Relaxed structures: P-1 Ca2V2O7(100) on I222 Ag2BaSnS4(001)

1 cell of Ca2V2O7(100) on 1 of Ag2BaSnS4(001), with [010] along [100]; the film is strained by +4.6% and −3.0% in the plane and −0.3% along its normal. The learned potential PET-MAD placed the film on the substrate, for up to three pairs of terminations. DFT then relaxed up to 6 Å on each side of the interface, with the rest of the substrate held and the rest of the film rigid, and the same atoms of each slab alone.

The interface (12 Ag, 6 Ba, 16 Ca, 56 O, 24 S, 6 Sn and 16 V atoms), relaxed in r2SCAN+rVV10:
136
Lattice="6.8451 0 0 0 7.1502 0 0 0 60.48" pbc="T T F"
S 4.918 1.414 6.521
S 1.908 5.763 6.52
Ag 6.836 0.015 6.59
Sn 3.416 0.009 7.767
Ba 0.001 3.582 8.03
S 2.076 1.412 9.236
S 4.763 5.752 9.225
Ag 6.844 0.006 9.547
Ag 3.42 3.58 10.357
S 5.463 2.164 10.583
S 1.377 4.994 10.585
Ba 3.423 0 11.941
Sn 0 3.575 11.941
S 1.39 2.184 13.32
S 5.455 4.966 13.32
Ag 3.423 3.575 13.464
Ag 0 0 14.462
S 4.813 1.391 14.607
S 2.032 5.759 14.607
Sn 3.423 0 15.986
Ba 0 3.575 15.986
S 2.032 1.391 17.364
S 4.813 5.759 17.364
Ag 0 0 17.509
Ag 3.423 3.575 18.507
S 5.455 2.184 18.651
S 1.39 4.966 18.651
Ba 3.423 0 20.03
Sn 0 3.575 20.03
S 1.39 2.184 21.409
S 5.455 4.966 21.409
Ag 3.423 3.575 21.554
Ag 0 0 22.551
S 4.813 1.391 22.696
S 2.032 5.759 22.696
Sn 3.423 0 24.075
Ba 0 3.575 24.075
S 2.038 1.401 25.441
S 4.8 5.743 25.441
Ag 6.829 0.018 25.607
Ag 3.399 3.569 26.43
S 1.367 5.004 26.735
S 5.444 2.163 26.758
Sn 6.838 3.588 28.103
Ba 3.413 7.111 28.165
S 1.448 2.138 29.314
Ag 3.466 3.491 29.409
S 5.384 4.963 29.411
O 2.842 6.744 30.747
O 4.171 2.207 31.501
O 1.566 4.545 31.833
O 6.059 0.143 31.884
Ca 1.883 2.108 32.083
Ca 6.109 4.922 32.124
V 2.581 5.863 32.126
V 5.323 1.497 32.511
O 6.562 2.676 32.888
O 3.999 5.36 32.887
O 1.777 7.038 33.306
O 4.491 1.061 34.013
O 2.318 2.659 34.246
O 6.638 5.394 34.456
V 1.007 6.527 34.831
O 4.772 3.562 35.075
Ca 4.437 6.034 35.136
V 3.657 2.36 35.229
Ca 0.258 3.08 35.193
O 0.315 0.663 35.682
O 2.14 5.695 35.755
O 4.097 0.92 36.392
O 2.788 2.886 36.791
O 4.757 5.287 37.397
O 6.591 3.172 37.501
V 3.25 1.444 37.928
Ca 6.62 0.727 38
Ca 2.456 4.907 38.005
O 2.082 0.304 38.125
V 5.877 4.455 38.372
O 0.296 5.545 38.776
O 4.575 1.212 38.943
O 2.397 2.756 39.252
O 5.086 4.002 39.85
O 2.913 5.552 40.16
O 0.349 1.206 40.329
V 1.611 2.3 40.731
O 5.404 6.453 40.98
Ca 5.034 1.852 41.097
Ca 0.866 6.026 41.106
V 4.237 5.311 41.172
O 0.893 3.585 41.6
O 2.734 1.475 41.708
O 4.698 3.868 42.312
O 3.389 5.835 42.711
O 5.358 1.085 43.317
O 0.347 6.12 43.421
V 3.851 4.391 43.848
Ca 3.057 0.705 43.926
Ca 0.376 3.675 43.92
O 2.683 3.252 44.045
V 6.478 0.253 44.293
O 0.897 1.343 44.697
O 5.177 4.16 44.864
O 2.998 5.704 45.173
O 5.687 6.95 45.771
O 3.514 1.35 46.08
O 0.95 4.154 46.249
V 2.212 5.248 46.651
O 6.005 2.251 46.9
Ca 1.467 1.823 47.026
Ca 5.635 4.8 47.017
V 4.838 1.109 47.093
O 1.494 6.533 47.52
O 3.335 4.423 47.628
O 5.299 6.816 48.233
O 3.99 1.632 48.631
O 6.038 4.095 49.231
O 0.972 1.886 49.278
V 4.359 0.154 49.787
Ca 0.861 6.603 49.789
Ca 3.727 3.634 49.93
O 3.226 6.118 49.928
V 0.305 3.187 50.124
O 1.52 4.276 50.614
O 5.651 6.933 50.799
O 3.551 1.426 51.033
O 6.33 2.588 51.538
O 1.269 7.114 52.092
O 4.187 4.222 52.238
V 2.623 0.994 52.493
V 5.64 3.626 52.885
Ca 2.105 4.913 52.858
Ca 5.894 0.256 52.987
O 2.116 2.398 53.213
O 6.635 4.944 53.352
O 3.597 7.086 53.404
O 5.451 2.425 53.994

The strained slab of P-1 Ca2V2O7(100) alone (16 Ca, 56 O and 16 V atoms), relaxed in r2SCAN+rVV10:
88
Lattice="6.8451 0 0 0 7.1502 0 0 0 36" pbc="T T F"
O 2.645 0.114 6.509
O 4.457 2.606 7.111
O 1.444 4.768 7.17
O 5.972 0.166 7.294
Ca 2.161 2.301 7.525
V 2.446 6.079 7.63
Ca 5.969 4.8 7.659
V 5.448 1.563 8.021
O 3.891 5.486 8.3
O 6.793 2.608 8.425
O 1.744 7.124 8.967
O 4.532 1.116 9.481
O 2.412 2.758 9.714
O 6.551 5.435 9.898
V 0.925 6.524 10.386
O 4.843 3.581 10.582
Ca 4.351 6.061 10.6
V 3.711 2.394 10.724
Ca 0.369 3.116 10.726
O 0.272 0.68 11.233
O 2.04 5.616 11.278
O 4.087 0.927 11.88
O 2.778 2.893 12.279
O 4.746 5.294 12.885
O 6.581 3.179 12.989
V 3.24 1.45 13.416
Ca 6.61 0.734 13.488
Ca 2.446 4.914 13.493
O 2.072 0.311 13.613
V 5.866 4.462 13.86
O 0.285 5.552 14.264
O 4.565 1.218 14.431
O 2.386 2.762 14.74
O 5.076 4.009 15.339
O 2.902 5.559 15.648
O 0.339 1.213 15.817
V 1.6 2.307 16.219
O 5.394 6.46 16.468
Ca 5.024 1.859 16.585
Ca 0.855 6.033 16.594
V 4.227 5.318 16.661
O 0.883 3.592 17.088
O 2.724 1.482 17.196
O 4.688 3.875 17.8
O 3.379 5.841 18.199
O 5.347 1.092 18.805
O 0.337 6.127 18.909
V 3.841 4.398 19.336
Ca 3.047 0.712 19.414
Ca 0.366 3.682 19.409
O 2.673 3.259 19.533
V 6.467 0.26 19.781
O 0.886 1.35 20.185
O 5.166 4.167 20.352
O 2.988 5.71 20.661
O 5.677 6.957 21.259
O 3.503 1.357 21.568
O 0.94 4.161 21.737
V 2.201 5.255 22.139
O 5.995 2.257 22.388
Ca 1.456 1.83 22.514
Ca 5.625 4.807 22.505
V 4.828 1.116 22.581
O 1.484 6.54 23.008
O 3.325 4.43 23.117
O 5.289 6.823 23.721
O 3.98 1.639 24.12
O 6.028 4.102 24.719
O 0.962 1.893 24.767
V 4.349 0.161 25.276
Ca 0.85 6.61 25.278
Ca 3.717 3.641 25.419
O 3.216 6.125 25.416
V 0.295 3.194 25.613
O 1.51 4.282 26.102
O 5.641 6.94 26.287
O 3.541 1.433 26.521
O 6.319 2.595 27.027
O 1.259 7.121 27.581
O 4.176 4.229 27.727
V 2.613 1.001 27.981
Ca 2.094 4.92 28.346
V 5.63 3.633 28.373
Ca 5.884 0.263 28.476
O 2.106 2.405 28.701
O 6.625 4.951 28.84
O 3.587 7.093 28.892
O 5.44 2.431 29.482
